Relaxed surfaces of CuAuSn (I4/mmm)

Miller indices refer to the conventional cell with roughly a = 4.2 Å, c = 13.0 Å. A slab's termination, or an adsorbate's site, needn't be the most stable one. Unless it was free, the lattice is the bulk crystal's, which may come from another functional.

A (110) slab (12 Au, 12 Cu and 12 Sn atoms), relaxed in RPBE:
36
Lattice="5.9471 0 0 0 13.1419 0 0 0 23.2007" pbc="T T F"
Cu 1.725 0 7.586
Cu 4.222 0 7.586
Au 0 1.808 8.505
Sn 2.974 2.281 8.457
Sn 2.974 10.861 8.457
Au 0 11.334 8.505
Au 2.974 5.055 8.743
Au 2.974 8.087 8.743
Sn 0 4.589 8.902
Sn 0 8.553 8.902
Cu 1.389 0 10.108
Cu 4.558 0 10.108
Cu 1.408 6.571 10.323
Cu 4.539 6.571 10.323
Au 2.974 1.777 11.325
Au 2.974 11.365 11.325
Sn 0 2.058 11.493
Sn 0 11.084 11.493
Sn 2.974 4.513 11.708
Sn 2.974 8.629 11.708
Au 0 4.794 11.875
Au 0 8.348 11.875
Cu 1.565 0 12.878
Cu 4.382 0 12.878
Cu 1.585 6.571 13.092
Cu 4.362 6.571 13.092
Sn 2.974 1.982 14.298
Sn 2.974 11.16 14.298
Au 0 1.516 14.458
Au 0 11.626 14.458
Sn 0 4.29 14.743
Au 2.974 4.763 14.696
Au 2.974 8.379 14.696
Sn 0 8.852 14.743
Cu 1.249 6.571 15.614
Cu 4.698 6.571 15.614

A (110) slab with H added as an adsorbate (24 Au, 24 Cu, 1 H and 24 Sn atoms), relaxed in RPBE with the first 44 atoms held:
73
Lattice="11.8942 0 0 0 13.1419 0 0 0 23.2007" pbc="T T F"
Cu 1.725 0 6.336
Cu 4.222 0 6.336
Cu 7.672 0 6.336
Cu 10.169 0 6.336
Sn 2.974 2.281 7.207
Sn 8.921 2.281 7.207
Sn 2.974 10.861 7.207
Sn 8.921 10.861 7.207
Au 0 1.808 7.255
Au 5.947 1.808 7.255
Au 0 11.334 7.255
Au 5.947 11.334 7.255
Au 2.974 5.055 7.493
Au 8.921 5.055 7.493
Au 2.974 8.087 7.493
Au 8.921 8.087 7.493
Sn 0 4.589 7.652
Sn 5.947 4.589 7.652
Sn 0 8.553 7.652
Sn 5.947 8.553 7.652
Cu 1.389 0 8.858
Cu 4.558 0 8.858
Cu 7.336 0 8.858
Cu 10.505 0 8.858
Cu 1.408 6.571 9.073
Cu 4.539 6.571 9.073
Cu 7.356 6.571 9.073
Cu 10.486 6.571 9.073
Au 2.974 1.777 10.075
Au 8.921 1.777 10.075
Au 2.974 11.365 10.075
Au 8.921 11.365 10.075
Sn 0 2.058 10.243
Sn 5.947 2.058 10.243
Sn 0 11.084 10.243
Sn 5.947 11.084 10.243
Sn 2.974 4.513 10.458
Sn 8.921 4.513 10.458
Sn 2.974 8.629 10.458
Sn 8.921 8.629 10.458
Au 0 4.794 10.625
Au 5.947 4.794 10.625
Au 0 8.348 10.625
Au 5.947 8.348 10.625
Cu 1.632 0 11.664
Cu 4.369 0 11.662
Cu 7.525 0 11.662
Cu 10.263 0 11.664
Cu 4.331 6.571 11.834
Cu 7.563 6.571 11.834
Cu 1.447 6.571 12.003
Cu 10.448 6.571 12.003
Sn 2.988 2.023 13.055
Sn 8.906 2.023 13.055
Sn 2.988 11.119 13.055
Sn 8.906 11.119 13.055
Au 0 1.483 13.188
Au 5.947 1.519 13.209
Au 5.947 11.623 13.21
Au 0 11.659 13.188
Sn 0 4.256 13.476
Sn 5.947 4.3 13.495
Au 2.925 4.818 13.467
Au 8.97 4.818 13.467
Au 2.925 8.324 13.467
Au 8.97 8.324 13.467
Sn 5.947 8.842 13.495
Sn 0 8.886 13.477
Cu 4.699 6.571 14.37
Cu 7.195 6.571 14.37
Cu 1.238 6.57 14.607
Cu 10.656 6.57 14.607
H 0 6.571 15.698

A (110) slab with H added as an adsorbate (24 Au, 24 Cu, 1 H and 24 Sn atoms), relaxed in RPBE with the first 44 atoms held:
73
Lattice="11.8942 0 0 0 13.1419 0 0 0 23.2007" pbc="T T F"
Cu 1.725 0 6.336
Cu 4.222 0 6.336
Cu 7.672 0 6.336
Cu 10.169 0 6.336
Sn 2.974 2.281 7.207
Sn 8.921 2.281 7.207
Sn 2.974 10.861 7.207
Sn 8.921 10.861 7.207
Au 0 1.808 7.255
Au 5.947 1.808 7.255
Au 0 11.334 7.255
Au 5.947 11.334 7.255
Au 2.974 5.055 7.493
Au 8.921 5.055 7.493
Au 2.974 8.087 7.493
Au 8.921 8.087 7.493
Sn 0 4.589 7.652
Sn 5.947 4.589 7.652
Sn 0 8.553 7.652
Sn 5.947 8.553 7.652
Cu 1.389 0 8.858
Cu 4.558 0 8.858
Cu 7.336 0 8.858
Cu 10.505 0 8.858
Cu 1.408 6.571 9.073
Cu 4.539 6.571 9.073
Cu 7.356 6.571 9.073
Cu 10.486 6.571 9.073
Au 2.974 1.777 10.075
Au 8.921 1.777 10.075
Au 2.974 11.365 10.075
Au 8.921 11.365 10.075
Sn 0 2.058 10.243
Sn 5.947 2.058 10.243
Sn 0 11.084 10.243
Sn 5.947 11.084 10.243
Sn 2.974 4.513 10.458
Sn 8.921 4.513 10.458
Sn 2.974 8.629 10.458
Sn 8.921 8.629 10.458
Au 0 4.794 10.625
Au 5.947 4.794 10.625
Au 0 8.348 10.625
Au 5.947 8.348 10.625
Cu 1.531 0.017 11.586
Cu 10.363 0.022 11.631
Cu 7.558 13.131 11.644
Cu 4.353 0.011 11.682
Cu 1.59 6.583 11.847
Cu 4.354 6.568 11.845
Cu 7.542 6.573 11.843
Cu 10.309 6.573 11.85
Sn 8.981 2.002 13.037
Sn 2.96 11.157 13.045
Sn 3.211 2.05 13.103
Sn 8.935 11.165 13.059
Au 6.067 1.505 13.235
Au 0.005 11.607 13.198
Au 5.961 11.626 13.2
Au 11.841 1.459 13.342
Au 8.926 8.393 13.446
Sn 5.996 4.319 13.502
Sn 11.885 4.315 13.486
Au 2.959 4.793 13.456
Au 8.928 4.786 13.468
Au 2.987 8.378 13.455
Sn 0.009 8.84 13.489
Sn 5.946 8.854 13.491
H 1.518 1.494 14.107
Cu 1.252 6.584 14.386
Cu 4.711 6.568 14.372
Cu 7.215 6.602 14.382
Cu 10.643 6.589 14.385

A (110) slab with O added as an adsorbate (24 Au, 24 Cu, 1 O and 24 Sn atoms), relaxed in RPBE with the first 44 atoms held:
73
Lattice="11.8942 0 0 0 13.1419 0 0 0 23.2007" pbc="T T F"
Cu 1.725 0 6.336
Cu 4.222 0 6.336
Cu 7.672 0 6.336
Cu 10.169 0 6.336
Sn 2.974 2.281 7.207
Sn 8.921 2.281 7.207
Sn 2.974 10.861 7.207
Sn 8.921 10.861 7.207
Au 0 1.808 7.255
Au 5.947 1.808 7.255
Au 0 11.334 7.255
Au 5.947 11.334 7.255
Au 2.974 5.055 7.493
Au 8.921 5.055 7.493
Au 2.974 8.087 7.493
Au 8.921 8.087 7.493
Sn 0 4.589 7.652
Sn 5.947 4.589 7.652
Sn 0 8.553 7.652
Sn 5.947 8.553 7.652
Cu 1.389 0 8.858
Cu 4.558 0 8.858
Cu 7.336 0 8.858
Cu 10.505 0 8.858
Cu 1.408 6.571 9.073
Cu 4.539 6.571 9.073
Cu 7.356 6.571 9.073
Cu 10.486 6.571 9.073
Au 2.974 1.777 10.075
Au 8.921 1.777 10.075
Au 2.974 11.365 10.075
Au 8.921 11.365 10.075
Sn 0 2.058 10.243
Sn 5.947 2.058 10.243
Sn 0 11.084 10.243
Sn 5.947 11.084 10.243
Sn 2.974 4.513 10.458
Sn 8.921 4.513 10.458
Sn 2.974 8.629 10.458
Sn 8.921 8.629 10.458
Au 0 4.794 10.625
Au 5.947 4.794 10.625
Au 0 8.348 10.625
Au 5.947 8.348 10.625
Cu 1.593 13.131 11.648
Cu 4.371 13.14 11.647
Cu 7.523 13.14 11.647
Cu 10.301 13.131 11.648
Cu 4.319 6.58 11.825
Cu 7.575 6.58 11.825
Cu 1.492 6.566 11.975
Cu 10.403 6.566 11.975
Sn 2.997 11.116 13.035
Sn 8.897 11.116 13.035
Sn 2.978 1.95 13.083
Sn 8.916 1.95 13.083
Au 5.947 1.512 13.214
Au 0 11.574 13.189
Au 5.947 11.627 13.207
Au 0 1.4 13.279
Au 2.965 4.734 13.397
Au 8.93 4.734 13.397
Sn 0 4.181 13.491
Sn 5.947 4.288 13.477
Au 2.958 8.35 13.491
Au 8.936 8.35 13.491
Sn 0 8.803 13.493
Sn 5.947 8.841 13.487
Cu 4.687 6.537 14.357
Cu 7.207 6.537 14.357
Cu 1.398 6.616 14.593
Cu 10.496 6.616 14.593
O 0 5.416 15.199
